Relaxed structures: amorphous In67Hf21Zn12 oxide

A learned potential made each cell by melting and quenching, and DFT then relaxed it at 0 K.

A cell of the glass, with its volume free (Hf8In26O60Zn5), relaxed in r2SCAN+rVV10:
99
Lattice="10.9487 0 0 0 10.9487 0 0 0 10.9487" pbc="T T T"
O 3.856 0.767 0.234
O 2.717 5.98 0.247
O 4.173 3.39 0.278
O 4.665 8.451 0.417
O 0.389 9.428 0.597
O 5.585 5.74 0.814
In 9.707 7.96 0.852
O 1.404 1.723 1.145
In 7.797 5.351 1.06
O 7.717 7.468 1.056
In 10.742 0.43 1.236
O 7.126 3.35 1.221
O 8.631 0.577 1.254
In 1.017 5.388 1.621
In 3.946 6.992 1.658
O 9.948 6.002 1.787
In 5.242 3.936 2.107
In 3.09 1.043 2.161
Zn 1.217 8.754 2.205
In 7.793 1.925 2.586
O 2.054 7.068 2.692
O 10.201 8.733 2.809
O 2.507 9.964 2.879
O 3.758 2.874 3.154
O 7.588 5.598 3.193
O 0.073 0.659 3.342
O 1.24 4.097 3.254
O 4.342 5.593 3.333
O 4.624 0.433 3.385
In 9.553 7.001 3.794
O 5.223 8.629 3.762
O 6.466 3.276 3.887
O 9.122 2.646 4.097
In 6.044 6.706 4.091
O 7.155 0.64 4.162
In 0.26 2.486 4.376
Hf 2.868 4.278 4.486
Hf 3.744 9.941 4.509
In 6.997 9.584 4.586
Zn 2.229 7.307 4.694
O 7.812 7.728 4.674
In 0.056 9.995 4.667
In 5.274 1.86 4.805
In 8.154 4.364 4.797
O 9.958 5.382 5.028
O 0.367 7.939 5.097
O 9.033 10.064 5.392
O 1.962 2.774 5.528
O 1.959 10.474 5.54
In 8.501 1.148 5.739
O 2.074 5.677 5.66
O 4.851 0.11 5.931
O 4.326 3.493 5.907
O 3.502 8.307 5.881
O 5.522 6.363 6.062
O 10.462 1.543 6.202
In 0.119 6.376 6.536
O 6.797 1.94 6.782
Zn 5.575 4.624 6.782
O 7.671 4.561 6.834
O 6.549 9.216 6.775
In 8.707 9.118 7.274
In 2.22 9.461 7.322
In 2.986 2.684 7.404
Hf 4.987 7.749 7.394
O 9.377 7.232 7.573
O 10.816 10.008 7.683
Hf 5.876 0.131 7.778
O 8.232 0.127 7.918
O 1.251 7.698 8.047
O 0.462 5.078 8.115
Zn 7.92 6.137 8.102
O 4.287 9.575 8.126
Hf 10.667 1.093 8.169
O 4.416 1.43 8.383
Hf 7.439 3.123 8.393
O 1.472 1.842 8.631
O 9.426 2.681 8.644
O 5.755 4.159 8.662
O 3.734 6.721 8.671
O 6.406 7.139 8.754
O 2.864 4.186 8.954
Hf 1.825 6.094 9.269
O 1.964 9.883 9.413
Hf 0.165 8.996 9.493
O 6.868 1.694 9.646
In 10.153 4.419 9.556
O 6.233 10.142 9.726
O 8.199 4.926 9.798
O 10.327 0.345 10.027
In 4.564 5.151 9.996
O 8.944 8.969 9.956
In 8.186 0.103 10.169
In 3.878 9.953 10.19
Zn 5.09 1.963 10.259
O 0.242 7.07 10.335
In 2.221 2.714 10.472
In 6.604 8.225 10.496
O 0.751 4.238 10.834

A cell of the glass, with its volume free (Hf8In26O60Zn5), relaxed in r2SCAN+rVV10:
99
Lattice="10.783 0 0 0 10.783 0 0 0 10.783" pbc="T T T"
O 4.76 6.038 0.107
O 10.123 1.81 0.242
O 9.308 7.654 0.196
O 7.479 5.741 0.287
In 8.041 9.32 0.372
O 7.196 0.492 0.736
In 2.397 9.247 0.685
In 1.717 5.805 0.948
In 5.935 4.434 1
Hf 3.148 2.33 1.164
O 2.067 0.577 1.335
O 1.572 3.711 1.407
Hf 9.215 6.066 1.405
In 10.692 0.142 1.494
In 8.442 2.269 1.519
Hf 4.73 7.5 1.593
O 6.574 8.442 1.714
O 4.53 1.083 2.103
O 4.335 3.658 2.312
O 9.568 4.105 2.375
O 0.252 6.583 2.353
O 3.038 6.587 2.389
O 3.812 9.317 2.388
O 1.111 9.399 2.437
O 9.046 9.754 2.406
In 5.862 10.206 2.525
O 6.971 3.336 2.683
O 5.723 6.057 2.728
O 9.918 1.502 2.997
Zn 10.252 8.424 3.122
O 8.432 6.63 3.183
O 2.323 2.055 3.296
In 0.526 3.224 3.289
Hf 2.611 10.775 3.38
Hf 5.376 2.231 3.558
O 6.821 0.837 3.72
In 4.051 5.269 3.783
Zn 8.638 0.173 3.936
In 8.442 4.371 4.111
O 2.114 4.651 4.34
In 1.202 6.544 4.304
Hf 6.781 7.114 4.253
O 5.558 8.781 4.261
O 4.148 0.908 4.771
O 1.321 10.685 4.885
O 4.753 3.594 4.979
O 10.657 8.089 5.022
O 10.265 5.366 5.108
O 2.638 7.946 5.134
In 2.771 2.739 5.341
O 7.207 5.392 5.33
O 4.97 6.485 5.376
O 0.666 2.651 5.471
O 8.725 2.981 5.636
Zn 10.608 0.896 5.738
O 7.666 7.999 5.838
O 8.771 0.175 5.856
Hf 4.438 8.386 5.924
In 9.408 6.979 6.384
In 1.252 9.123 6.357
Zn 7.715 1.746 6.647
In 5.731 4.653 6.645
Zn 4.893 0.942 6.712
In 10.28 3.923 6.675
O 5.677 9.858 6.967
O 3.222 9.798 7.06
O 3.19 2.123 7.259
O 6.056 2.513 7.317
In 7.734 9.566 7.29
O 3.796 4.925 7.523
O 0.418 0.194 7.568
O 1.129 7.485 7.715
O 9.446 8.551 7.845
O 9.644 5.531 7.862
O 4.51 7.567 7.99
In 2.274 0.659 8.374
O 7.888 0.68 8.434
O 6.739 5.268 8.383
O 10.102 2.912 8.537
In 2.73 6.498 8.564
In 3.656 3.445 8.907
Hf 4.535 9.476 8.873
O 4.722 0.664 9.029
In 9.839 0.84 9.074
In 8.504 4.625 9.355
In 10.685 8.082 9.422
O 6.742 8.854 9.355
In 6.143 6.85 9.52
O 2.537 9.79 9.503
In 6.403 1.589 9.726
O 2.171 4.856 9.764
O 2.249 2.132 9.949
In 0.56 3.402 10.229
O 10.149 10.003 10.371
O 7.536 3.143 10.548
O 1.657 7.475 10.494
O 4.758 2.958 10.612
O 10.204 5.062 10.683
O 4.414 8.595 10.705

A cell of the glass, with its volume free (Hf8In26O59Zn4), relaxed in r2SCAN+rVV10:
97
Lattice="10.756 0 0 0 10.756 0 0 0 10.756" pbc="T T T"
In 10.453 6.39 0.031
O 6.063 7.451 0.098
O 8.748 2.595 0.195
O 4.018 10.487 0.763
O 1.238 10.728 0.836
O 3.144 7.829 0.886
O 6.348 1.355 1.037
In 2.269 3.927 1.191
O 3.767 2.361 1.293
In 7.724 7.614 1.307
In 10.162 9.955 1.445
In 7.817 3.951 1.535
O 8.805 5.855 1.488
O 10.726 7.979 1.54
O 0.832 5.395 1.633
O 8.003 9.69 1.566
O 4.028 5.121 1.672
Hf 2.668 0.634 2.085
In 4.589 8.716 2.149
In 1.772 7.221 2.35
O 1.548 2.308 2.65
In 5.417 2.286 2.661
O 6.156 7.18 2.782
O 9.846 0.433 3.103
O 2.734 9.629 3.057
O 9.096 3.637 3.185
O 6.353 4.116 3.156
In 9.944 5.532 3.278
Zn 7.665 10.686 3.28
Zn 10.503 2.329 3.355
Hf 4.831 5.594 3.477
O 3.953 1.209 3.706
O 3.473 7.179 3.685
O 5.811 9.475 3.776
O 6.786 1.483 4.013
O 0.736 6.49 4.214
O 8.629 7.021 4.162
O 3.535 4.386 4.382
In 2.565 2.49 4.682
Hf 6.922 7.92 4.683
O 0.517 9.086 4.74
Zn 5.1 0.177 4.91
In 7.753 3.198 4.892
O 0.857 3.683 4.915
O 8.299 9.627 4.947
In 2.553 8.705 4.964
Hf 10.22 10.719 5.124
O 5.83 6.25 5.202
O 9.33 1.825 5.315
Zn 10.138 7.675 5.261
O 1.262 0.849 5.403
In 1.969 5.4 5.585
O 9.088 4.586 5.975
O 3.713 9.934 6.137
O 3.648 2.078 6.415
O 6.332 3.445 6.454
O 2.232 7.33 6.502
O 6.081 0.421 6.613
In 10.541 2.98 6.576
O 6.599 8.325 6.772
In 5.54 5.311 7.012
In 7.808 10.16 7.018
In 2.378 0.488 7.246
O 3.39 5.052 7.181
O 9.661 7.58 7.153
O 9.818 10.387 7.167
Hf 5.295 2.097 7.512
O 0.742 5.028 7.46
Hf 9.549 5.665 7.589
O 1.271 2.183 7.828
In 5.021 9.525 7.807
O 7.485 5.454 8.126
O 9.366 2.516 8.271
Hf 2.735 6.798 8.388
O 4.161 0.546 8.64
In 2.413 3.73 8.632
O 4.996 6.557 8.579
In 10.34 9.002 8.722
O 3.501 8.58 8.789
O 1.27 10.38 8.852
O 4.444 3.203 9.044
In 7.023 7.471 8.953
O 6.929 9.712 8.988
O 6.755 1.851 9.056
Hf 8.002 3.552 9.338
O 1.012 7.54 9.436
O 9.603 4.967 9.51
In 0.104 1.53 9.572
O 2.792 5.387 9.937
O 8.913 7.78 9.953
O 9.638 10.651 10.168
In 4.767 1.555 10.401
O 1.463 2.869 10.369
In 2.449 9.391 10.372
In 7.651 0.401 10.499
In 4.867 5.672 10.585
O 6.586 4.405 10.668

A cell of the glass, with its volume free (Hf9In26O61Zn4), relaxed in r2SCAN+rVV10:
100
Lattice="10.974 0 0 0 10.974 0 0 0 10.974" pbc="T T T"
O 6.29 3.189 0.021
Zn 9.502 4.746 0.092
In 1.279 8.007 0.172
O 3.34 7.685 0.312
Hf 4.874 1.792 0.433
In 4.369 9.456 0.428
In 0.041 10.934 0.483
O 6.623 0.644 0.626
In 1.625 3.346 0.612
O 7.923 5.87 0.629
In 9.353 7.448 1.166
O 10.77 8.976 1.155
Hf 3.586 5.899 1.432
O 6.016 8.461 1.35
In 7.621 9.991 1.444
O 10.637 3.931 1.543
O 1.042 1.518 1.625
O 9.379 0.35 1.869
In 6.939 4.552 1.935
O 4.903 4.521 2.212
O 1.691 6.937 2.162
O 4.284 1.726 2.329
O 3.638 9.828 2.314
O 2.393 4.282 2.35
O 7.805 2.73 2.637
In 9.939 2.313 2.716
O 8.52 8.633 2.833
In 2.514 0.567 2.859
O 9.886 6.45 2.934
O 4.147 7.2 2.944
In 0.597 5.318 3.018
O 6.342 10.507 3.085
O 1.186 9.931 3.289
Hf 5.48 8.747 3.428
In 6.344 1.472 3.547
Hf 2.458 8.359 3.453
In 10.086 10.022 3.51
O 7.37 5.569 3.688
In 3.671 3.655 3.94
O 10.371 1.013 4.391
Hf 8.573 7.127 4.43
O 10.02 3.659 4.617
O 3.986 9.185 4.729
O 2.639 1.318 4.818
O 5.387 2.776 4.849
O 1.689 4.795 4.833
O 6.713 8.153 4.844
O 1.797 7.588 5.122
O 4.423 5.16 5.245
O 9.741 8.861 5.179
In 6.427 4.666 5.316
O 7.339 0.932 5.352
In 8.921 2.14 5.62
O 10.077 6.436 5.617
Hf 0.066 4.713 6.044
In 0.848 1.067 6.07
In 3.345 10.576 6.127
In 2.975 6.187 6.206
O 7.569 6.234 6.226
O 1.334 9.982 6.283
Hf 0.199 8.199 6.428
O 7.594 3.474 6.734
In 6.154 1.718 6.933
In 6.305 7.776 6.882
O 0.943 3.034 6.952
O 5.064 10.908 7.09
O 9.918 1.104 7.189
O 1.039 6.26 7.176
O 4.317 7.367 7.358
Zn 8.336 5.233 7.715
O 2.434 1.017 7.792
O 10.157 4.73 7.987
O 4.957 3.008 8.103
O 10.351 8.833 8.077
O 7.298 9.043 8.103
In 2.824 3.014 8.349
O 3.043 5.147 8.328
In 8.965 10.292 8.318
O 7.294 0.787 8.621
In 10.344 2.571 8.63
Zn 5.842 10.252 8.748
O 6.89 6.002 8.785
Hf 0.897 5.613 9.153
O 1.828 7.5 9.189
Hf 3.741 6.924 9.309
Zn 2.638 0.105 9.373
In 5.77 4.382 9.381
O 0.941 3.496 9.6
O 5.114 8.51 9.585
O 9.843 0.709 9.899
O 8.864 3.39 9.891
O 4.477 0.175 10.179
In 7.922 1.678 10.422
In 6.782 7.404 10.409
O 3.306 2.602 10.491
O 10.597 6.351 10.578
O 4.94 5.849 10.669
O 8.302 8.783 10.803
O 1.867 10.137 10.76
O 2.22 5.394 10.855

A cell of the glass, with its volume free (Hf8In26O60Zn5), relaxed in r2SCAN+rVV10:
99
Lattice="10.9633 0 0 0 10.9633 0 0 0 10.9633" pbc="T T T"
O 5.871 4.04 0.056
O 1.298 10.445 0.075
O 8.954 10.241 0.195
In 5.134 1.964 0.311
O 6.397 8.8 0.281
O 10.047 1.887 0.608
Zn 2.192 4.03 0.6
In 10.735 5.96 0.802
O 10.269 7.963 0.957
Zn 8.15 8.554 1.125
In 4.506 9.292 1.233
In 5.237 5.84 1.311
O 7.398 6.44 1.275
O 9.102 4.401 1.469
Zn 9.676 0.071 1.783
O 1.16 1.899 1.905
O 3.496 4.721 1.922
O 0.667 4.456 2.021
O 5.4 1.794 2.365
Hf 10.267 2.867 2.45
O 1.579 7.28 2.48
O 4.737 7.567 2.515
O 8.824 9.203 2.891
O 3.23 10.191 2.857
O 0.256 10.385 2.883
O 8.798 1.422 2.968
Hf 8.081 5.476 2.96
Hf 10.802 8.42 3.008
O 6.19 4.646 3.086
O 6.11 10.032 3.12
In 4.459 3.397 3.238
In 2.019 5.397 3.312
O 9.752 6.672 3.391
Hf 1.472 0.875 3.724
In 4.692 0.439 3.825
In 2.91 8.334 3.767
O 3.185 1.935 3.953
O 9.252 4.152 4.044
In 7.908 10.759 3.971
In 6.253 8.178 4.125
O 0.043 2.144 4.258
O 3.888 4.846 4.725
O 7.298 6.45 4.652
O 1.035 8.37 4.767
O 1.142 5.38 5.148
O 4.437 8.253 5.148
In 9.079 2.589 5.387
In 5.982 5.003 5.386
In 10.131 5.96 5.35
O 7.52 9.166 5.515
O 1.781 0.231 5.617
O 8.193 0.725 5.807
O 5.062 0.58 5.9
O 6.994 3.27 5.886
In 2.712 4.97 6.497
O 9.908 7.669 6.6
Zn 3.395 0.14 6.652
O 2.151 3.023 6.937
In 0.974 8.514 6.884
O 10.534 10.17 6.864
In 6.46 1.631 7.037
Hf 8.621 9.76 7.04
O 10.149 2.382 7.103
O 9.456 5.039 7.072
O 5.093 5.804 7.08
In 4.429 7.886 7.142
In 0.608 0.98 7.241
O 2.473 6.858 7.427
O 2.989 9.411 7.529
O 7.544 0.197 8.232
In 9.006 6.7 8.292
O 5.039 2.65 8.399
O 5.802 8.733 8.406
O 2.394 0.823 8.495
In 10.26 3.814 8.574
Hf 2.953 2.789 8.714
O 3.194 4.8 8.827
O 8.787 8.714 8.838
In 5.391 4.741 8.938
O 1.014 8.23 9.091
O 7.193 5.926 9.153
O 10.664 0.563 9.303
O 8.414 3.135 9.316
O 0.979 3.084 9.598
Hf 2.628 6.766 9.606
In 2.733 9.972 9.584
Zn 6.219 7.462 9.833
In 6.32 10.292 9.753
O 9.826 5.549 9.899
In 8.743 1.189 9.955
In 10.547 9.351 10.138
O 4.642 6.33 10.248
In 7.939 4.605 10.703
O 3.253 8.332 10.738
O 4.42 10.837 10.667
O 6.859 1.053 10.764
O 3.056 2.411 10.847
O 1.586 5.719 10.81
Hf 0.965 1.425 10.879
